Relaxed surfaces of Ce3Rh4 (R-3)

Miller indices refer to the conventional cell with roughly a = 13.0 Å, c = 5.7 Å. A slab's termination, or an adsorbate's site, needn't be the most stable one. Unless it was free, the lattice is the bulk crystal's, which may come from another functional.

A (41-50) slab with H added as an adsorbate (48 Ce, 1 H and 64 Rh atoms), relaxed in RPBE with the first 56 atoms held:
113
Lattice="11.5561 0 0 -1.926 20.0792 0 0 0 25.2004" pbc="T T F"
Ce -0.338 18.341 6.799
Ce 5.44 18.341 6.799
Ce 2.168 5.021 6.863
Ce 7.946 5.021 6.863
Rh 2.685 17.948 6.931
Rh 8.463 17.948 6.931
Rh 2.771 0.17 7.194
Rh 8.549 0.17 7.194
Rh 5.13 5.554 7.259
Rh 10.909 5.554 7.259
Rh -0.017 0.776 7.465
Rh 5.761 0.776 7.465
Ce 4.26 13.092 7.637
Ce 10.038 13.092 7.637
Ce 4.704 7.891 7.693
Ce 10.482 7.891 7.693
Rh 1.346 12.845 7.663
Rh 7.124 12.845 7.663
Rh 4.192 15.665 7.948
Rh 9.97 15.665 7.948
Rh 1.804 7.251 8.186
Rh 7.582 7.251 8.186
Ce 4.568 2.541 8.296
Ce 10.346 2.541 8.296
Rh 1.862 2.921 8.296
Rh 7.64 2.921 8.296
Ce 1.344 15.201 8.358
Ce 7.122 15.201 8.358
Rh 4.469 10.301 9.055
Rh 10.247 10.301 9.055
Ce 1.574 10.36 9.161
Ce 7.352 10.36 9.161
Ce 2.478 18.391 9.291
Ce 8.256 18.391 9.291
Rh 3.468 5.202 9.499
Rh 9.246 5.202 9.499
Rh -0.384 17.667 9.634
Rh 5.394 17.667 9.634
Ce 1.421 0.448 10.129
Ce 7.199 0.448 10.129
Ce 0.506 5.289 10.087
Ce 6.284 5.289 10.087
Rh 0 12.908 10.108
Rh 2.889 12.908 10.108
Rh 5.778 12.908 10.108
Rh 8.667 12.908 10.108
Rh 0.384 8.149 10.583
Rh 6.162 8.149 10.583
Rh 4.236 0.534 10.718
Rh 10.014 0.534 10.718
Ce 3.347 7.682 10.952
Ce 9.125 7.682 10.952
Ce -1.421 15.301 10.972
Ce 4.358 15.301 10.972
Rh 1.542 15.854 11.192
Rh 7.32 15.854 11.192
Rh 0.432 2.687 11.253
Rh 6.193 2.71 11.261
Ce 3.395 3.36 11.732
Ce 9.19 3.355 11.731
Ce 4.592 10.858 11.703
Ce 10.373 10.856 11.704
Rh 9.24 18.008 11.837
Rh 3.455 18.014 11.851
Rh 1.955 10.145 12.165
Rh 7.727 10.151 12.158
Rh 2 5.714 12.47
Rh 7.78 5.724 12.463
Rh 4.886 5.758 12.55
Rh 10.662 5.767 12.532
Ce 1.575 13.165 12.468
Ce 7.352 13.164 12.465
Ce 6.238 18.144 12.609
Ce 0.487 18.151 12.609
Rh 8.004 0.967 12.934
Rh 4.434 13.405 12.937
Rh 10.21 13.399 12.937
Rh 2.258 1.009 12.992
Ce 10.965 0.125 13.364
Ce 5.188 0.186 13.37
Ce 0.39 8.217 13.617
Ce 6.159 8.22 13.615
Rh 3.352 8.107 13.807
Rh 9.128 8.122 13.807
Ce 0.629 3.3 14.21
Ce 6.442 3.338 14.196
Rh 0.266 11.269 14.339
Rh 6.039 11.265 14.339
Rh 0.125 15.633 14.313
Rh 5.9 15.633 14.319
Ce 3.139 16.034 14.337
Ce 8.902 16.026 14.32
Rh 9.361 2.816 14.741
Rh 3.626 2.82 14.862
Rh 0.688 5.618 14.913
Rh 6.497 5.648 14.928
Ce 3.526 5.309 15.047
Ce 3.134 10.599 14.963
Ce 8.914 10.598 14.96
Ce 9.317 5.339 15.051
Rh 2.763 12.98 15.21
Rh 8.535 12.976 15.207
Rh 1.97 17.779 15.248
Rh 7.73 17.761 15.251
Rh -0.845 18.31 15.461
Rh 4.925 18.348 15.471
Rh 10.793 0.491 15.736
Ce -0.117 13.574 15.67
Ce 5.659 13.565 15.677
Ce 2.241 0.171 15.844
Ce 8.039 0.195 15.837
Rh 5.027 0.465 15.819
H 4.913 2.209 16.104

A (41-50) slab with O added as an adsorbate (48 Ce, 1 O and 64 Rh atoms), relaxed in RPBE with the first 56 atoms held:
113
Lattice="11.5561 0 0 -1.926 20.0792 0 0 0 25.2004" pbc="T T F"
Ce -0.338 18.341 6.799
Ce 5.44 18.341 6.799
Ce 2.168 5.021 6.863
Ce 7.946 5.021 6.863
Rh 2.685 17.948 6.931
Rh 8.463 17.948 6.931
Rh 2.771 0.17 7.194
Rh 8.549 0.17 7.194
Rh 5.13 5.554 7.259
Rh 10.909 5.554 7.259
Rh -0.017 0.776 7.465
Rh 5.761 0.776 7.465
Ce 4.26 13.092 7.637
Ce 10.038 13.092 7.637
Ce 4.704 7.891 7.693
Ce 10.482 7.891 7.693
Rh 1.346 12.845 7.663
Rh 7.124 12.845 7.663
Rh 4.192 15.665 7.948
Rh 9.97 15.665 7.948
Rh 1.804 7.251 8.186
Rh 7.582 7.251 8.186
Ce 4.568 2.541 8.296
Ce 10.346 2.541 8.296
Rh 1.862 2.921 8.296
Rh 7.64 2.921 8.296
Ce 1.344 15.201 8.358
Ce 7.122 15.201 8.358
Rh 4.469 10.301 9.055
Rh 10.247 10.301 9.055
Ce 1.574 10.36 9.161
Ce 7.352 10.36 9.161
Ce 2.478 18.391 9.291
Ce 8.256 18.391 9.291
Rh 3.468 5.202 9.499
Rh 9.246 5.202 9.499
Rh -0.384 17.667 9.634
Rh 5.394 17.667 9.634
Ce 1.421 0.448 10.129
Ce 7.199 0.448 10.129
Ce 0.506 5.289 10.087
Ce 6.284 5.289 10.087
Rh 0 12.908 10.108
Rh 2.889 12.908 10.108
Rh 5.778 12.908 10.108
Rh 8.667 12.908 10.108
Rh 0.384 8.149 10.583
Rh 6.162 8.149 10.583
Rh 4.236 0.534 10.718
Rh 10.014 0.534 10.718
Ce 3.347 7.682 10.952
Ce 9.125 7.682 10.952
Ce -1.421 15.301 10.972
Ce 4.358 15.301 10.972
Rh 1.542 15.854 11.192
Rh 7.32 15.854 11.192
Rh 0.414 2.692 11.244
Rh 6.189 2.718 11.271
Ce 3.386 3.344 11.736
Ce 9.176 3.364 11.743
Ce 10.366 10.83 11.7
Ce 4.569 10.865 11.741
Rh 3.454 18.008 11.834
Rh 9.232 18.01 11.833
Rh 1.903 10.173 12.146
Rh 7.681 10.207 12.127
Rh 1.973 5.718 12.487
Rh 4.862 5.685 12.513
Rh 7.748 5.721 12.477
Rh 10.635 5.768 12.534
Ce 1.557 13.156 12.468
Ce 7.348 13.201 12.471
Ce 6.235 18.145 12.611
Ce 0.48 18.164 12.587
Rh 8.006 0.945 12.911
Rh 2.211 0.96 12.941
Rh 4.442 13.424 12.918
Rh 10.173 13.398 12.946
Ce 5.182 0.14 13.376
Ce 10.948 0.116 13.369
Ce 6.178 8.203 13.594
Rh 3.495 8.071 13.675
Rh 9.076 8.168 13.757
Ce 0.451 8.27 13.822
Ce 0.588 3.283 14.204
Ce 6.411 3.286 14.238
Rh 6.023 11.303 14.339
Rh 0.11 15.702 14.285
Rh 5.888 15.659 14.339
Ce 3.122 16.047 14.331
Ce 8.896 16.066 14.314
Rh 0.05 11.434 14.432
Rh 3.556 2.807 14.747
Rh 9.298 2.814 14.729
Rh 0.628 5.569 14.928
Rh 6.403 5.605 14.92
Ce 8.795 10.67 14.945
Ce 3.495 5.3 15.031
Ce 9.253 5.378 15.011
Ce 3.006 10.555 15.09
Rh 2.762 13.05 15.157
Rh 8.478 13.074 15.214
Rh 1.951 17.791 15.252
Rh 7.721 17.783 15.27
O 1.02 9.735 15.395
Rh 4.928 18.348 15.479
Rh -0.85 18.356 15.492
Rh 5.021 0.516 15.743
Rh 10.758 0.515 15.742
Ce 5.649 13.596 15.694
Ce -0.096 13.671 15.677
Ce 2.236 0.211 15.85
Ce 8.019 0.209 15.851

A (41-50) slab with O added as an adsorbate (48 Ce, 1 O and 64 Rh atoms), relaxed in RPBE with the first 56 atoms held:
113
Lattice="11.5561 0 0 -1.926 20.0792 0 0 0 25.2004" pbc="T T F"
Ce -0.338 18.341 6.799
Ce 5.44 18.341 6.799
Ce 2.168 5.021 6.863
Ce 7.946 5.021 6.863
Rh 2.685 17.948 6.931
Rh 8.463 17.948 6.931
Rh 2.771 0.17 7.194
Rh 8.549 0.17 7.194
Rh 5.13 5.554 7.259
Rh 10.909 5.554 7.259
Rh -0.017 0.776 7.465
Rh 5.761 0.776 7.465
Ce 4.26 13.092 7.637
Ce 10.038 13.092 7.637
Ce 4.704 7.891 7.693
Ce 10.482 7.891 7.693
Rh 1.346 12.845 7.663
Rh 7.124 12.845 7.663
Rh 4.192 15.665 7.948
Rh 9.97 15.665 7.948
Rh 1.804 7.251 8.186
Rh 7.582 7.251 8.186
Ce 4.568 2.541 8.296
Ce 10.346 2.541 8.296
Rh 1.862 2.921 8.296
Rh 7.64 2.921 8.296
Ce 1.344 15.201 8.358
Ce 7.122 15.201 8.358
Rh 4.469 10.301 9.055
Rh 10.247 10.301 9.055
Ce 1.574 10.36 9.161
Ce 7.352 10.36 9.161
Ce 2.478 18.391 9.291
Ce 8.256 18.391 9.291
Rh 3.468 5.202 9.499
Rh 9.246 5.202 9.499
Rh -0.384 17.667 9.634
Rh 5.394 17.667 9.634
Ce 1.421 0.448 10.129
Ce 7.199 0.448 10.129
Ce 0.506 5.289 10.087
Ce 6.284 5.289 10.087
Rh 0 12.908 10.108
Rh 2.889 12.908 10.108
Rh 5.778 12.908 10.108
Rh 8.667 12.908 10.108
Rh 0.384 8.149 10.583
Rh 6.162 8.149 10.583
Rh 4.236 0.534 10.718
Rh 10.014 0.534 10.718
Ce 3.347 7.682 10.952
Ce 9.125 7.682 10.952
Ce -1.421 15.301 10.972
Ce 4.358 15.301 10.972
Rh 1.542 15.854 11.192
Rh 7.32 15.854 11.192
Rh 0.43 2.716 11.311
Rh 6.212 2.705 11.303
Ce 3.41 3.3 11.74
Ce 9.183 3.322 11.737
Ce 10.329 10.861 11.744
Ce 4.509 10.81 11.766
Rh 3.476 18.008 11.843
Rh 9.27 18.003 11.861
Rh 7.577 10.143 12.224
Rh 1.884 10.136 12.304
Rh 7.763 5.641 12.442
Rh 1.981 5.628 12.453
Rh 4.864 5.661 12.526
Ce 7.383 13.103 12.46
Ce 1.591 13.19 12.451
Rh 10.643 5.72 12.551
Ce 0.509 18.108 12.643
Ce 6.322 18.151 12.584
Rh 4.517 13.464 12.777
Rh 2.27 0.932 12.947
Rh 8.055 0.942 12.943
Rh -1.239 13.64 12.907
Ce 5.242 0.094 13.383
Ce 11.026 0.135 13.374
Ce 0.351 8.123 13.555
Ce 6.059 8.139 13.602
Rh 3.339 7.985 13.734
Rh 8.982 8.021 13.799
Rh -0.19 11.233 14.037
Rh 6.106 15.68 14.231
Ce 6.441 3.246 14.275
Ce 0.652 3.275 14.27
Rh 5.647 11.256 14.286
Rh 0.288 15.645 14.434
Ce 3.247 16.047 14.36
Ce 9.046 15.979 14.371
Rh 3.593 2.781 14.774
Rh 9.377 2.791 14.774
Rh 0.709 5.608 14.933
Rh 6.491 5.586 14.903
Ce 8.614 10.446 14.997
Ce 3.535 5.289 15.05
Ce 9.303 5.299 15.065
Rh 8.897 12.748 15.097
Ce 2.831 10.596 15.184
Rh 3.378 13.281 15.159
Rh 7.879 17.756 15.238
Rh 2.072 17.782 15.3
Rh -0.739 18.328 15.513
Rh 5.07 18.309 15.482
Rh 5.119 0.49 15.749
Ce 5.897 13.667 15.663
Rh 10.869 0.487 15.761
Ce 2.329 0.197 15.867
Ce 8.129 0.177 15.867
Ce 0.36 13.562 15.873
O 1.913 12.195 16.472

A (41-50) slab (48 Ce and 64 Rh atoms), relaxed in RPBE with the first 56 atoms held:
112
Lattice="11.5561 0 0 -1.926 20.0792 0 0 0 25.2004" pbc="T T F"
Ce -0.338 18.341 6.799
Ce 5.44 18.341 6.799
Ce 2.168 5.021 6.863
Ce 7.946 5.021 6.863
Rh 2.685 17.948 6.931
Rh 8.463 17.948 6.931
Rh 2.771 0.17 7.194
Rh 8.549 0.17 7.194
Rh 5.13 5.554 7.259
Rh 10.909 5.554 7.259
Rh -0.017 0.776 7.465
Rh 5.761 0.776 7.465
Ce 4.26 13.092 7.637
Ce 10.038 13.092 7.637
Ce 4.704 7.891 7.693
Ce 10.482 7.891 7.693
Rh 1.346 12.845 7.663
Rh 7.124 12.845 7.663
Rh 4.192 15.665 7.948
Rh 9.97 15.665 7.948
Rh 1.804 7.251 8.186
Rh 7.582 7.251 8.186
Ce 4.568 2.541 8.296
Ce 10.346 2.541 8.296
Rh 1.862 2.921 8.296
Rh 7.64 2.921 8.296
Ce 1.344 15.201 8.358
Ce 7.122 15.201 8.358
Rh 4.469 10.301 9.055
Rh 10.247 10.301 9.055
Ce 1.574 10.36 9.161
Ce 7.352 10.36 9.161
Ce 2.478 18.391 9.291
Ce 8.256 18.391 9.291
Rh 3.468 5.202 9.499
Rh 9.246 5.202 9.499
Rh -0.384 17.667 9.634
Rh 5.394 17.667 9.634
Ce 1.421 0.448 10.129
Ce 7.199 0.448 10.129
Ce 0.506 5.289 10.087
Ce 6.284 5.289 10.087
Rh 0 12.908 10.108
Rh 2.889 12.908 10.108
Rh 5.778 12.908 10.108
Rh 8.667 12.908 10.108
Rh 0.384 8.149 10.583
Rh 6.162 8.149 10.583
Rh 4.236 0.534 10.718
Rh 10.014 0.534 10.718
Ce 3.347 7.682 10.952
Ce 9.125 7.682 10.952
Ce -1.421 15.301 10.972
Ce 4.358 15.301 10.972
Rh 1.542 15.854 11.192
Rh 7.32 15.854 11.192
Rh 0.416 2.708 11.268
Rh 6.192 2.708 11.267
Ce 3.392 3.357 11.742
Ce 9.178 3.361 11.744
Ce 4.587 10.868 11.705
Ce 10.365 10.863 11.704
Rh 3.458 18.005 11.842
Rh 9.238 18.005 11.84
Rh 1.936 10.167 12.157
Rh 7.712 10.169 12.151
Rh 1.977 5.728 12.474
Rh 7.755 5.732 12.472
Rh 4.864 5.769 12.534
Rh 10.642 5.766 12.529
Ce 1.573 13.174 12.472
Ce 7.349 13.181 12.471
Ce 0.474 18.142 12.612
Ce 6.25 18.143 12.608
Rh 2.233 0.97 12.932
Rh 8.003 0.957 12.927
Rh 4.436 13.415 12.946
Rh 10.208 13.41 12.944
Ce 5.178 0.143 13.368
Ce 10.967 0.134 13.369
Ce 0.39 8.228 13.615
Ce 6.16 8.23 13.615
Rh 3.341 8.133 13.799
Rh 9.122 8.15 13.795
Ce 0.615 3.303 14.244
Ce 6.406 3.328 14.215
Rh 0.258 11.283 14.35
Rh 6.032 11.27 14.346
Rh 0.124 15.645 14.337
Rh 5.904 15.648 14.338
Ce 3.139 16.046 14.336
Ce 8.912 16.048 14.338
Rh 9.336 2.824 14.73
Rh 3.545 2.84 14.757
Rh 0.644 5.63 14.912
Rh 6.441 5.644 14.925
Ce 3.497 5.347 15.04
Ce 9.278 5.369 15.043
Ce 3.127 10.619 14.961
Ce 8.903 10.622 14.956
Rh 2.754 13.001 15.22
Rh 8.52 13.003 15.209
Rh 1.96 17.781 15.259
Rh 7.734 17.78 15.267
Rh -0.836 18.349 15.48
Rh 4.938 18.355 15.494
Rh 5.006 0.532 15.736
Rh 10.791 0.519 15.733
Ce -0.121 13.581 15.681
Ce 5.654 13.575 15.685
Ce 2.252 0.208 15.847
Ce 8.019 0.22 15.831

A (4-3-11) slab (24 Ce and 32 Rh atoms), relaxed in RPBE with the first 22 atoms held:
56
Lattice="8.5108 0 0 -0.9749 12.2223 0 0 0 26.4913" pbc="T T F"
Ce 1.93 8.011 11.209
Rh 4.255 3.534 11.335
Ce 3.134 0.851 11.521
Ce 5.606 11.28 11.461
Rh -0.281 6.195 11.716
Ce 7.016 2.881 12.002
Rh 0.49 10.51 12.11
Rh 4.504 8.715 12.281
Rh 2.948 5.706 12.72
Rh 1.391 2.697 13.16
Rh 5.406 0.903 13.331
Ce 7.39 8.531 13.439
Rh 6.176 5.218 13.725
Ce 2.762 10.562 13.919
Ce 0.289 0.132 13.98
Rh 1.64 7.878 14.106
Ce 3.966 3.402 14.232
Ce 0.519 5.195 14.292
Rh 5.615 10.539 14.487
Ce 4.401 7.225 14.773
Rh 7.36 2.632 14.88
Rh 2.864 0.837 15.052
Ce 3.329 12.154 8.097
Rh 0.962 4.481 8.209
Ce 8.03 1.857 8.295
Ce 4.285 3.841 8.44
Rh 2.587 8.478 8.361
Ce -0.134 6.599 8.711
Rh 2.309 1.61 8.834
Ce 4.815 8.728 8.787
Rh 6.011 11.432 8.788
Ce 0.184 10.753 9.223
Rh 6.872 4.166 9.505
Rh 3.154 5.908 9.479
Rh 5.594 1.527 9.794
Rh 7.192 8.605 10.261
Rh 2.955 10.596 10.349
Ce 1.425 4.019 10.801
Rh 0.234 0.855 10.851
Ce 5.422 6.191 11.237
Rh 0.277 9.904 15.622
Ce 5.874 0.624 16.027
Rh 2.509 5.473 16.106
Rh 6.887 7.727 16.329
Rh 7.377 5.041 16.401
Rh 3.276 9.761 16.638
Rh 5.307 3.302 16.936
Rh 0.864 0.277 16.962
Ce 1.082 7.558 16.959
Rh 2.598 2.726 17.136
Ce 0.423 3.248 17.312
Ce 6.355 9.961 17.421
Ce 1.895 11.465 17.617
Rh 4.214 7.458 17.796
Ce 4.828 5.31 18.047
Rh 6.073 12.121 18.326

A (4-3-11) slab (24 Ce and 32 Rh atoms), relaxed in RPBE with the first 28 atoms held:
56
Lattice="8.5108 0 0 -0.9749 12.2223 0 0 0 26.4913" pbc="T T F"
Ce 3.329 12.154 6.847
Ce 8.03 1.857 7.045
Rh 0.962 4.481 6.959
Rh 2.587 8.478 7.111
Ce 4.285 3.841 7.19
Ce -0.134 6.599 7.461
Ce 4.815 8.728 7.537
Rh 6.011 11.432 7.538
Rh 2.309 1.61 7.584
Ce 0.184 10.753 7.973
Rh 3.154 5.908 8.229
Rh 6.872 4.166 8.255
Rh 5.594 1.527 8.544
Rh 7.192 8.605 9.011
Rh 2.955 10.596 9.099
Rh 0.234 0.855 9.601
Ce 1.425 4.019 9.551
Ce 5.422 6.191 9.987
Ce 1.93 8.011 9.959
Rh 4.255 3.534 10.085
Ce 5.606 11.28 10.211
Ce 3.134 0.851 10.271
Rh -0.281 6.195 10.466
Ce 7.016 2.881 10.752
Rh 0.49 10.51 10.86
Rh 4.504 8.715 11.031
Rh 2.948 5.706 11.47
Rh 1.391 2.697 11.91
Rh 5.452 0.945 11.95
Ce 7.483 8.613 12.237
Ce 2.631 10.586 12.678
Ce 0.282 0.18 12.898
Ce 0.598 5.222 12.859
Rh 6.338 5.704 12.884
Rh 1.773 7.87 12.944
Ce 4.177 3.585 13.092
Rh 5.455 10.421 13.238
Rh 7.218 2.814 13.397
Rh 3.028 0.806 13.565
Ce 4.433 7.379 13.597
Rh 0.482 9.792 14.597
Ce 5.725 0.556 14.668
Rh 2.599 5.444 14.827
Rh 7.15 7.577 15.075
Rh 7.846 4.885 15.262
Rh 3.438 9.692 15.512
Rh 1.382 0.143 15.718
Rh 3.063 2.533 15.812
Ce 0.85 3.102 15.863
Rh 5.799 3.168 15.947
Ce 1.245 7.428 15.855
Ce 6.566 9.971 15.912
Rh 7.258 0.436 16.446
Rh 4.518 7.405 16.596
Ce 5.059 5.216 16.669
Ce 2.236 11.332 16.673

A (4-3-11) slab with H added as an adsorbate (24 Ce, 1 H and 32 Rh atoms), relaxed in RPBE with the first 28 atoms held:
57
Lattice="8.5108 0 0 -0.9749 12.2223 0 0 0 26.4913" pbc="T T F"
Rh 6.073 12.121 6.915
Ce 4.828 5.31 7.194
Rh 4.214 7.458 7.445
Ce 1.895 11.465 7.625
Ce 6.355 9.961 7.82
Ce 0.423 3.248 7.929
Rh 2.598 2.726 8.105
Rh 0.864 0.277 8.28
Rh 5.307 3.302 8.305
Ce 1.082 7.558 8.282
Rh 3.276 9.761 8.603
Rh 7.377 5.041 8.84
Rh 6.887 7.727 8.912
Rh 2.509 5.473 9.135
Ce 5.874 0.624 9.214
Rh 0.277 9.904 9.619
Rh 2.864 0.837 10.19
Rh 7.36 2.632 10.361
Ce 4.401 7.225 10.469
Rh 5.615 10.539 10.755
Ce 0.519 5.195 10.949
Ce 3.966 3.402 11.009
Rh 1.64 7.878 11.136
Ce 0.289 0.132 11.262
Ce 2.762 10.562 11.322
Rh 6.176 5.218 11.517
Ce 7.39 8.531 11.803
Rh 5.406 0.903 11.91
Rh 1.322 2.587 12.07
Rh 2.996 5.665 12.469
Rh 4.64 8.763 13.026
Ce 6.975 2.901 13.17
Rh 0.373 10.523 13.242
Rh -0.342 6.148 13.652
Ce 3.178 0.856 13.75
Ce 5.679 11.267 13.759
Ce 1.912 7.99 13.92
Rh 4.283 3.628 14.047
Ce 5.425 6.243 14.045
Rh 0.229 0.89 14.428
Ce 1.437 3.958 14.418
Rh 2.989 10.573 14.739
Rh 7.208 8.616 15.037
Rh 5.629 1.546 15.429
Rh 3.107 6.022 15.658
Rh 6.897 4.208 15.759
Ce 0.213 10.716 16.075
Ce 4.77 8.722 16.423
Rh 5.957 11.414 16.432
Rh 2.404 1.447 16.481
Ce -0.059 6.555 16.539
Ce 4.301 3.888 16.82
Ce 7.995 1.869 16.93
Rh 2.513 8.525 16.914
Rh 1.123 4.189 16.951
Ce 3.285 12.072 17.136
H 1.971 9.939 17.808

A (4-3-11) slab with H added as an adsorbate (24 Ce, 1 H and 32 Rh atoms), relaxed in RPBE with the first 28 atoms held:
57
Lattice="8.5108 0 0 -0.9749 12.2223 0 0 0 26.4913" pbc="T T F"
Rh 6.073 12.121 6.915
Ce 4.828 5.31 7.194
Rh 4.214 7.458 7.445
Ce 1.895 11.465 7.625
Ce 6.355 9.961 7.82
Ce 0.423 3.248 7.929
Rh 2.598 2.726 8.105
Rh 0.864 0.277 8.28
Rh 5.307 3.302 8.305
Ce 1.082 7.558 8.282
Rh 3.276 9.761 8.603
Rh 7.377 5.041 8.84
Rh 6.887 7.727 8.912
Rh 2.509 5.473 9.135
Ce 5.874 0.624 9.214
Rh 0.277 9.904 9.619
Rh 2.864 0.837 10.19
Rh 7.36 2.632 10.361
Ce 4.401 7.225 10.469
Rh 5.615 10.539 10.755
Ce 0.519 5.195 10.949
Ce 3.966 3.402 11.009
Rh 1.64 7.878 11.136
Ce 0.289 0.132 11.262
Ce 2.762 10.562 11.322
Rh 6.176 5.218 11.517
Ce 7.39 8.531 11.803
Rh 5.406 0.903 11.91
Rh 1.339 2.604 12.095
Rh 2.987 5.655 12.483
Ce 7.004 2.877 13.146
Rh 4.629 8.775 13.075
Rh 0.384 10.566 13.241
Rh -0.342 6.183 13.591
Ce 5.669 11.238 13.741
Ce 3.134 0.919 13.769
Ce 1.934 8.003 13.933
Ce 5.424 6.174 14.028
Rh 4.288 3.576 14.052
Rh 0.192 0.935 14.413
Ce 1.406 4.039 14.449
Rh 2.937 10.65 14.849
Rh 7.208 8.621 15.027
Rh 5.677 1.468 15.421
Rh 6.843 4.11 15.744
Rh 3.127 5.911 15.749
Ce 0.236 10.827 16.062
Ce 4.815 8.688 16.407
Rh 6.121 11.362 16.411
Ce -0.173 6.67 16.528
Rh 1.985 1.659 16.611
Ce 4.279 3.813 16.841
Rh 2.577 8.515 16.799
Ce 8.041 1.879 17.052
Rh 0.895 4.637 17.062
Ce 3.429 12.118 17.079
H 2.958 1.837 18.017

A (4-3-11) slab with H added as an adsorbate (24 Ce, 1 H and 32 Rh atoms), relaxed in RPBE with the first 28 atoms held:
57
Lattice="8.5108 0 0 -0.9749 12.2223 0 0 0 26.4913" pbc="T T F"
Rh 6.073 12.121 6.915
Ce 4.828 5.31 7.194
Rh 4.214 7.458 7.445
Ce 1.895 11.465 7.625
Ce 6.355 9.961 7.82
Ce 0.423 3.248 7.929
Rh 2.598 2.726 8.105
Rh 0.864 0.277 8.28
Rh 5.307 3.302 8.305
Ce 1.082 7.558 8.282
Rh 3.276 9.761 8.603
Rh 7.377 5.041 8.84
Rh 6.887 7.727 8.912
Rh 2.509 5.473 9.135
Ce 5.874 0.624 9.214
Rh 0.277 9.904 9.619
Rh 2.864 0.837 10.19
Rh 7.36 2.632 10.361
Ce 4.401 7.225 10.469
Rh 5.615 10.539 10.755
Ce 0.519 5.195 10.949
Ce 3.966 3.402 11.009
Rh 1.64 7.878 11.136
Ce 0.289 0.132 11.262
Ce 2.762 10.562 11.322
Rh 6.176 5.218 11.517
Ce 7.39 8.531 11.803
Rh 5.406 0.903 11.91
Rh 1.331 2.577 12.08
Rh 2.954 5.659 12.513
Ce 6.969 2.89 13.134
Rh 4.673 8.788 13.082
Rh 0.404 10.53 13.266
Rh -0.297 6.124 13.635
Ce 5.678 11.253 13.727
Ce 3.125 0.866 13.771
Ce 1.958 8.013 13.924
Rh 4.249 3.604 14.033
Ce 5.447 6.196 14.034
Rh 0.148 0.867 14.425
Ce 1.369 3.92 14.442
Rh 2.989 10.646 14.841
Rh 7.237 8.578 14.986
Rh 5.603 1.476 15.348
Rh 6.829 4.119 15.723
Rh 3.095 5.872 15.703
Ce 0.156 10.728 16.054
Ce 4.877 8.78 16.386
Rh 2.264 1.487 16.494
Ce -0.048 6.521 16.533
Rh 5.97 11.465 16.49
Rh 2.574 8.504 16.73
Ce 4.273 3.766 16.807
Ce 7.937 1.804 16.994
Rh 0.955 4.223 16.998
Ce 3.297 12.142 17.144
H 2.67 6.763 17.214

A (4-3-11) slab with H added as an adsorbate (24 Ce, 1 H and 32 Rh atoms), relaxed in RPBE with the first 28 atoms held:
57
Lattice="8.5108 0 0 -0.9749 12.2223 0 0 0 26.4913" pbc="T T F"
Rh 6.073 12.121 6.915
Ce 4.828 5.31 7.194
Rh 4.214 7.458 7.445
Ce 1.895 11.465 7.625
Ce 6.355 9.961 7.82
Ce 0.423 3.248 7.929
Rh 2.598 2.726 8.105
Rh 0.864 0.277 8.28
Rh 5.307 3.302 8.305
Ce 1.082 7.558 8.282
Rh 3.276 9.761 8.603
Rh 7.377 5.041 8.84
Rh 6.887 7.727 8.912
Rh 2.509 5.473 9.135
Ce 5.874 0.624 9.214
Rh 0.277 9.904 9.619
Rh 2.864 0.837 10.19
Rh 7.36 2.632 10.361
Ce 4.401 7.225 10.469
Rh 5.615 10.539 10.755
Ce 0.519 5.195 10.949
Ce 3.966 3.402 11.009
Rh 1.64 7.878 11.136
Ce 0.289 0.132 11.262
Ce 2.762 10.562 11.322
Rh 6.176 5.218 11.517
Ce 7.39 8.531 11.803
Rh 5.406 0.903 11.91
Rh 1.304 2.591 12.095
Rh 2.996 5.646 12.496
Rh 4.636 8.785 13.06
Ce 6.923 2.909 13.172
Rh 0.357 10.567 13.268
Rh -0.375 6.199 13.614
Ce 3.148 0.873 13.67
Ce 5.684 11.261 13.761
Ce 1.926 8.015 13.933
Ce 5.391 6.187 14.035
Rh 4.185 3.547 14.198
Ce 1.392 4.09 14.437
Rh 0.232 1.007 14.475
Rh 2.959 10.642 14.824
Rh 7.202 8.64 15.05
Rh 5.658 1.51 15.483
Rh 6.841 4.185 15.78
Rh 3.117 6.025 15.766
Ce 0.301 10.852 16.066
Rh 2.632 1.918 16.298
Ce 4.833 8.707 16.405
Rh 6.204 11.427 16.417
Ce -0.136 6.685 16.554
Rh 2.594 8.605 16.835
Ce 8.119 1.933 16.962
Ce 4.334 4.011 16.963
Rh 0.944 4.593 17.058
Ce 3.519 12.117 17.094
H 1.969 0.884 17.499

A (4-3-11) slab (24 Ce and 32 Rh atoms), relaxed in RPBE with the first 28 atoms held:
56
Lattice="8.5108 0 0 -0.9749 12.2223 0 0 0 26.4913" pbc="T T F"
Rh 6.073 12.121 6.915
Ce 4.828 5.31 7.194
Rh 4.214 7.458 7.445
Ce 1.895 11.465 7.625
Ce 6.355 9.961 7.82
Ce 0.423 3.248 7.929
Rh 2.598 2.726 8.105
Rh 0.864 0.277 8.28
Rh 5.307 3.302 8.305
Ce 1.082 7.558 8.282
Rh 3.276 9.761 8.603
Rh 7.377 5.041 8.84
Rh 6.887 7.727 8.912
Rh 2.509 5.473 9.135
Ce 5.874 0.624 9.214
Rh 0.277 9.904 9.619
Rh 2.864 0.837 10.19
Rh 7.36 2.632 10.361
Ce 4.401 7.225 10.469
Rh 5.615 10.539 10.755
Ce 0.519 5.195 10.949
Ce 3.966 3.402 11.009
Rh 1.64 7.878 11.136
Ce 0.289 0.132 11.262
Ce 2.762 10.562 11.322
Rh 6.176 5.218 11.517
Ce 7.39 8.531 11.803
Rh 5.406 0.903 11.91
Rh 1.326 2.577 12.081
Rh 3.005 5.672 12.465
Ce 6.988 2.905 13.148
Rh 4.632 8.778 13.069
Rh 0.382 10.533 13.243
Rh -0.302 6.149 13.634
Ce 3.171 0.872 13.746
Ce 5.659 11.266 13.764
Ce 1.937 8.001 13.929
Rh 4.3 3.62 14.035
Ce 5.436 6.232 14.039
Rh 0.208 0.903 14.434
Ce 1.456 3.982 14.432
Rh 2.948 10.617 14.853
Rh 7.204 8.61 15.007
Rh 5.658 1.556 15.422
Rh 6.915 4.191 15.717
Rh 3.169 5.912 15.792
Ce 0.199 10.751 16.037
Rh 2.375 1.553 16.449
Ce 4.805 8.773 16.443
Ce -0.101 6.579 16.524
Rh 6.02 11.463 16.456
Ce 4.322 3.93 16.845
Rh 2.561 8.483 16.797
Ce 8.037 1.881 16.967
Rh 1.046 4.274 16.986
Ce 3.351 12.205 17.116
